Relaxed crystal structures

Sr8Ca7CuO16 (Fmmm), relaxed in r2SCAN0:
{"group": "Fmmm", "cell": {"a": 6.982, "b": 13.955, "c": 20.091}, "sites": [["Cu", "4a", 0, 0, 0], ["Ca", "4b", 0, 0, 0.5], ["Ca", "8h", 0, 0.2328, 0], ["Ca", "8i", 0, 0, 0.2521], ["Ca", "8c", 0, 0.25, 0.25], ["Sr", "32p", 0.2459, 0.1225, 0.1245], ["O", "16o", 0.2167, 0.1084, 0], ["O", "16k", 0.25, 0.1291, 0.25], ["O", "8i", 0, 0, 0.141], ["O", "8i", 0, 0, 0.3782], ["O", "16m", 0, 0.2516, 0.1179]]}

Sr8Ca7HgO16 (Fmmm), relaxed in r2SCAN0:
{"group": "Fmmm", "cell": {"a": 7.034, "b": 14.064, "c": 19.9}, "sites": [["Sr", "32p", 0.249, 0.1246, 0.3753], ["Ca", "4a", 0, 0, 0], ["Ca", "8c", 0, 0.25, 0.25], ["Ca", "8h", 0, 0.2524, 0], ["Ca", "8i", 0, 0, 0.2492], ["Hg", "4b", 0, 0, 0.5], ["O", "8i", 0, 0, 0.1238], ["O", "8i", 0, 0, 0.3697], ["O", "16k", 0.25, 0.1255, 0.25], ["O", "16m", 0, 0.25, 0.1244], ["O", "16o", 0.2458, 0.1274, 0]]}

Sr8Ca7AuO16 (C2/m), relaxed in r2SCAN0:
{"group": "C2/m", "cell": {"a": 7.079, "b": 19.745, "c": 7.853, "beta": 115.64}, "sites": [["Sr", "8j", 0.1254, 0.3755, 0.7516], ["Sr", "8j", 0.1243, 0.1234, 0.7515], ["Ca", "2a", 0, 0, 0], ["Ca", "4f", 0.25, 0.25, 0.5], ["Ca", "4g", 0, 0.2489, 0], ["Ca", "4i", 0.2464, 0, 0.5298], ["Au", "2b", 0, 0.5, 0], ["O", "4g", 0, 0.1248, 0], ["O", "4g", 0, 0.3689, 0], ["O", "4i", 0.0635, 0, 0.7206], ["O", "4i", 0.3956, 0, 0.2137], ["O", "8j", 0.1231, 0.2498, 0.7491], ["O", "8j", 0.2452, 0.3759, 0.4962]]}

Sr8Ca7AgO16 (C2/m), relaxed in r2SCAN0:
{"group": "C2/m", "cell": {"a": 7.058, "b": 19.751, "c": 7.846, "beta": 115.91}, "sites": [["Sr", "8j", 0.1249, 0.3757, 0.7512], ["Sr", "8j", 0.1249, 0.1236, 0.751], ["Ca", "2a", 0, 0, 0], ["Ca", "4f", 0.25, 0.25, 0.5], ["Ca", "4g", 0, 0.249, 0], ["Ca", "4i", 0.2471, 0, 0.5186], ["Ag", "2b", 0, 0.5, 0], ["O", "4g", 0, 0.1252, 0], ["O", "4g", 0, 0.3744, 0], ["O", "4i", 0.0819, 0, 0.7278], ["O", "4i", 0.3893, 0, 0.2289], ["O", "8j", 0.1247, 0.2498, 0.751], ["O", "8j", 0.2473, 0.3753, 0.498]]}

Sr8Ca7CuO16 (P1), relaxed in r2SCAN:
{"group": "P1", "cell": {"a": 7.087, "b": 7.05, "c": 12.185, "alpha": 105.8, "beta": 89.58, "gamma": 59.51}, "sites": [["Cu", "1a", 0.9359, 0.0416, 0.0193], ["Ca", "1a", 0.26, 0.4942, 0.2612], ["Ca", "1a", 0.7465, 0.5027, 0.7375], ["Ca", "1a", 0.4989, 0.0008, 0.5028], ["Ca", "1a", 0.4955, -0.006, -0.0037], ["Ca", "1a", 0.7574, 0.5024, 0.2484], ["Ca", "1a", 0.0006, -0.0015, 0.5006], ["Ca", "1a", 0.2457, 0.5026, 0.7544], ["Sr", "1a", -0.0058, 0.5016, 0], ["Sr", "1a", 0.2436, 0.0083, 0.2453], ["Sr", "1a", 0.5, 0.5008, 0.501], ["Sr", "1a", 0.7508, -0.0036, 0.7558], ["Sr", "1a", 0.4854, 0.5111, -0.0007], ["Sr", "1a", 0.7514, 0, 0.2488], ["Sr", "1a", 0.0006, 0.4996, 0.501], ["Sr", "1a", 0.2426, -0.0027, 0.7573], ["O", "1a", 0.0856, 0.8155, 0.0992], ["O", "1a", 0.8881, 0.2023, 0.9076], ["O", "1a", 0.3766, 0.2515, 0.3751], ["O", "1a", 0.6215, 0.7524, 0.6234], ["O", "1a", 0.1455, 0.2889, 0.1394], ["O", "1a", 0.8692, 0.7082, 0.8572], ["O", "1a", 0.3783, 0.7479, 0.3704], ["O", "1a", 0.6324, 0.2372, 0.6213], ["O", "1a", 0.6319, 0.2555, 0.1254], ["O", "1a", 0.4163, 0.7099, 0.8574], ["O", "1a", 0.8844, 0.7493, 0.3739], ["O", "1a", 0.1285, 0.2359, 0.6214], ["O", "1a", 0.6199, 0.7541, 0.1238], ["O", "1a", 0.3725, 0.2467, 0.877], ["O", "1a", 0.874, 0.2529, 0.3738], ["O", "1a", 0.1244, 0.7484, 0.6265]]}

Sr8Ca7AuO16 (P-1), relaxed in r2SCAN0:
{"group": "P-1", "cell": {"a": 7.075, "b": 7.049, "c": 12.141, "alpha": 105.36, "beta": 89.21, "gamma": 59.25}, "sites": [["Au", "1a", 0, 0, 0], ["Ca", "2i", 0.258, 0.5035, 0.2601], ["Ca", "1f", 0.5, 0, 0.5], ["Ca", "1d", 0.5, 0, 0], ["Ca", "2i", 0.7598, 0.5011, 0.2476], ["Ca", "1b", 0, 0, 0.5], ["Sr", "1c", 0, 0.5, 0], ["Sr", "2i", 0.2485, 0.0104, 0.2466], ["Sr", "1h", 0.5, 0.5, 0.5], ["Sr", "1e", 0.5, 0.5, 0], ["Sr", "2i", 0.7533, 0.0028, 0.2477], ["Sr", "1g", 0, 0.5, 0.5], ["O", "2i", 0.1106, 0.7861, 0.1079], ["O", "2i", 0.3783, 0.2519, 0.3764], ["O", "2i", 0.1443, 0.2962, 0.1434], ["O", "2i", 0.3757, 0.7557, 0.3743], ["O", "2i", 0.6179, 0.2691, 0.1326], ["O", "2i", 0.8784, 0.7585, 0.3774], ["O", "2i", 0.6243, 0.7542, 0.1234], ["O", "2i", 0.8755, 0.2527, 0.3736]]}

Sr8Ca7CrO16 (P-1), relaxed in r2SCAN:
{"group": "P-1", "cell": {"a": 6.988, "b": 7.066, "c": 12.164, "alpha": 74.39, "beta": 73.33, "gamma": 60.41}, "sites": [["Sr", "1a", 0, 0, 0], ["Sr", "1b", 0, 0, 0.5], ["Sr", "1e", 0.5, 0.5, 0], ["Sr", "1h", 0.5, 0.5, 0.5], ["Sr", "2i", 0.2442, 0.2562, 0.2541], ["Sr", "2i", 0.2496, 0.2446, 0.7457], ["Ca", "1c", 0, 0.5, 0], ["Ca", "1d", 0.5, 0, 0], ["Ca", "1f", 0.5, 0, 0.5], ["Ca", "2i", 0.2365, 0.7593, 0.2547], ["Ca", "2i", 0.2541, 0.7408, 0.7589], ["Cr", "1g", 0, 0.5, 0.5], ["O", "2i", 0.1112, 0.6035, 0.6081], ["O", "2i", 0.118, 0.1375, 0.1236], ["O", "2i", 0.1236, 0.628, 0.1257], ["O", "2i", 0.1504, 0.0626, 0.64], ["O", "2i", 0.3309, 0.4, 0.3858], ["O", "2i", 0.3738, 0.877, 0.3751], ["O", "2i", 0.3782, 0.869, 0.875], ["O", "2i", 0.3793, 0.3704, 0.8724]]}

Sr8Ca7CrO16 (P-1), relaxed in r2SCAN0:
{"group": "P-1", "cell": {"a": 6.965, "b": 7.036, "c": 12.119, "alpha": 74.24, "beta": 73.28, "gamma": 60.36}, "sites": [["Sr", "1a", 0, 0, 0], ["Sr", "1b", 0, 0, 0.5], ["Sr", "1e", 0.5, 0.5, 0], ["Sr", "1h", 0.5, 0.5, 0.5], ["Sr", "2i", 0.2443, 0.2558, 0.2538], ["Sr", "2i", 0.2498, 0.2452, 0.7461], ["Ca", "1c", 0, 0.5, 0], ["Ca", "1d", 0.5, 0, 0], ["Ca", "1f", 0.5, 0, 0.5], ["Ca", "2i", 0.2375, 0.7587, 0.2542], ["Ca", "2i", 0.2548, 0.7419, 0.7575], ["Cr", "1g", 0, 0.5, 0.5], ["O", "2i", 0.1117, 0.6046, 0.6088], ["O", "2i", 0.1187, 0.1359, 0.1239], ["O", "2i", 0.1236, 0.6276, 0.1255], ["O", "2i", 0.1477, 0.0688, 0.6386], ["O", "2i", 0.3354, 0.397, 0.3849], ["O", "2i", 0.3738, 0.8768, 0.3751], ["O", "2i", 0.3781, 0.8697, 0.8749], ["O", "2i", 0.3787, 0.3717, 0.8723]]}

Sr8Ca7PdO16 (P-1), relaxed in r2SCAN:
{"group": "P-1", "cell": {"a": 6.969, "b": 7.078, "c": 12.146, "alpha": 75.1, "beta": 73.6, "gamma": 60.65}, "sites": [["Sr", "1a", 0, 0, 0], ["Sr", "1b", 0, 0, 0.5], ["Sr", "1e", 0.5, 0.5, 0], ["Sr", "1h", 0.5, 0.5, 0.5], ["Sr", "2i", 0.2454, 0.2576, 0.2539], ["Sr", "2i", 0.2488, 0.2398, 0.7445], ["Ca", "1c", 0, 0.5, 0], ["Ca", "1d", 0.5, 0, 0], ["Ca", "1f", 0.5, 0, 0.5], ["Ca", "2i", 0.2324, 0.7646, 0.2552], ["Ca", "2i", 0.2527, 0.7325, 0.7619], ["Pd", "1g", 0, 0.5, 0.5], ["O", "2i", 0.1144, 0.6038, 0.6111], ["O", "2i", 0.1173, 0.1421, 0.1224], ["O", "2i", 0.1237, 0.6296, 0.1266], ["O", "2i", 0.1595, 0.0412, 0.6441], ["O", "2i", 0.3265, 0.4075, 0.3851], ["O", "2i", 0.3739, 0.8782, 0.3755], ["O", "2i", 0.3791, 0.8663, 0.8761], ["O", "2i", 0.3807, 0.3662, 0.8723]]}

Sr8Ca7PdO16 (Cmcm), relaxed in r2SCAN:
{"group": "Cmcm", "cell": {"a": 19.698, "b": 7.075, "c": 14.213}, "sites": [["Pd", "4a", 0, 0, 0], ["Ca", "4b", 0, 0.5, 0], ["Ca", "4c", 0, 0.0382, 0.25], ["Ca", "4c", 0, 0.5322, 0.25], ["Ca", "8e", 0.2547, 0, 0], ["Ca", "8g", 0.251, 0.0097, 0.25], ["Sr", "16h", 0.1208, 0.256, 0.1248], ["Sr", "16h", 0.1236, 0.76, 0.124], ["O", "8f", 0, 0.317, 0.14], ["O", "8f", 0, 0.7971, 0.1159], ["O", "16h", 0.2493, 0.2558, 0.1219], ["O", "8e", 0.111, 0, 0], ["O", "8e", 0.3742, 0, 0], ["O", "8g", 0.1239, 0.0085, 0.25], ["O", "8g", 0.1285, 0.5152, 0.25]]}

Sr8Ca7CrO16 (P-1), relaxed in r2SCAN:
{"group": "P-1", "cell": {"a": 6.989, "b": 7.065, "c": 11.719, "alpha": 99.73, "beta": 98.59, "gamma": 60.41}, "sites": [["Cr", "1a", 0, 0, 0], ["Sr", "1c", 0, 0.5, 0], ["Sr", "1d", 0.5, 0, 0], ["Sr", "2i", 0.2481, 0.7532, 0.5001], ["Sr", "2i", 0.1212, 0.6334, 0.7541], ["Sr", "2i", 0.3724, 0.8676, 0.2457], ["Ca", "2i", 0.2486, 0.2511, 0.5023], ["Ca", "1e", 0.5, 0.5, 0], ["Ca", "2i", 0.1137, 0.1368, 0.7556], ["Ca", "2i", 0.3828, 0.371, 0.2599], ["O", "2i", 0.1652, 0.1575, 0.1081], ["O", "2i", 0.9298, 0.4489, 0.6239], ["O", "2i", 0.9361, 0.9399, 0.6255], ["O", "2i", 0.2204, 0.6325, 0.14], ["O", "2i", 0.273, 0.8437, 0.886], ["O", "2i", 0.3113, 0.3144, 0.8751], ["O", "2i", 0.5654, 0.5557, 0.3748], ["O", "2i", 0.5656, 0.056, 0.3728]]}

Sr2CrO3 (Immm), relaxed in r2SCAN0:
{"group": "Immm", "cell": {"a": 12.9, "b": 3.919, "c": 3.482}, "sites": [["Cr", "2a", 0, 0, 0], ["Sr", "4e", 0.3495, 0, 0], ["O", "4e", 0.1562, 0, 0], ["O", "2d", 0, 0.5, 0]]}

Sr8Ca7PdO16 (P-1), relaxed in r2SCAN0:
{"group": "P-1", "cell": {"a": 6.938, "b": 7.048, "c": 12.1, "alpha": 75.08, "beta": 73.59, "gamma": 60.64}, "sites": [["Sr", "1a", 0, 0, 0], ["Sr", "1b", 0, 0, 0.5], ["Sr", "1e", 0.5, 0.5, 0], ["Sr", "1h", 0.5, 0.5, 0.5], ["Sr", "2i", 0.2449, 0.258, 0.2541], ["Sr", "2i", 0.249, 0.2397, 0.7446], ["Ca", "1c", 0, 0.5, 0], ["Ca", "1d", 0.5, 0, 0], ["Ca", "1f", 0.5, 0, 0.5], ["Ca", "2i", 0.2325, 0.7646, 0.2552], ["Ca", "2i", 0.253, 0.7326, 0.7618], ["Pd", "1g", 0, 0.5, 0.5], ["O", "2i", 0.1135, 0.6027, 0.6103], ["O", "2i", 0.1175, 0.1417, 0.1225], ["O", "2i", 0.1236, 0.6295, 0.1264], ["O", "2i", 0.1594, 0.0421, 0.6437], ["O", "2i", 0.3242, 0.4082, 0.3859], ["O", "2i", 0.3739, 0.8782, 0.3755], ["O", "2i", 0.3792, 0.8664, 0.8761], ["O", "2i", 0.3807, 0.367, 0.872]]}

Sr8Ca7CrO16 (Cm), relaxed in r2SCAN0:
{"group": "Cm", "cell": {"a": 12.186, "b": 6.914, "c": 12.225, "beta": 110.68}, "sites": [["Sr", "2a", 0, 0, 0], ["Sr", "2a", 0.0084, 0, 0.4965], ["Sr", "2a", 0.4954, 0, 0.0054], ["Sr", "2a", 0.5064, 0, 0.499], ["Sr", "4b", 0.0011, 0.2508, 0.7464], ["Sr", "4b", 0.2499, 0.2555, 0.0009], ["Ca", "2a", 0.2533, 0, 0.2543], ["Ca", "2a", 0.2531, 0, 0.7454], ["Ca", "2a", 0.753, 0, 0.2543], ["Ca", "4b", 0.0047, 0.2496, 0.2531], ["Ca", "4b", 0.2557, 0.2546, 0.4988], ["Cr", "2a", 0.7556, 0, 0.7437], ["O", "2a", 0.131, 0, 0.8718], ["O", "2a", 0.1326, 0, 0.3739], ["O", "2a", 0.3678, 0, 0.617], ["O", "2a", 0.379, 0, 0.1372], ["O", "2a", 0.6116, 0, 0.8854], ["O", "2a", 0.6309, 0, 0.3732], ["O", "2a", 0.8791, 0, 0.6092], ["O", "2a", 0.8837, 0, 0.1362], ["O", "4b", 0.1264, 0.2516, 0.1336], ["O", "4b", 0.1472, 0.2688, 0.634], ["O", "4b", 0.3608, 0.2708, 0.8588], ["O", "4b", 0.3759, 0.2518, 0.3711]]}
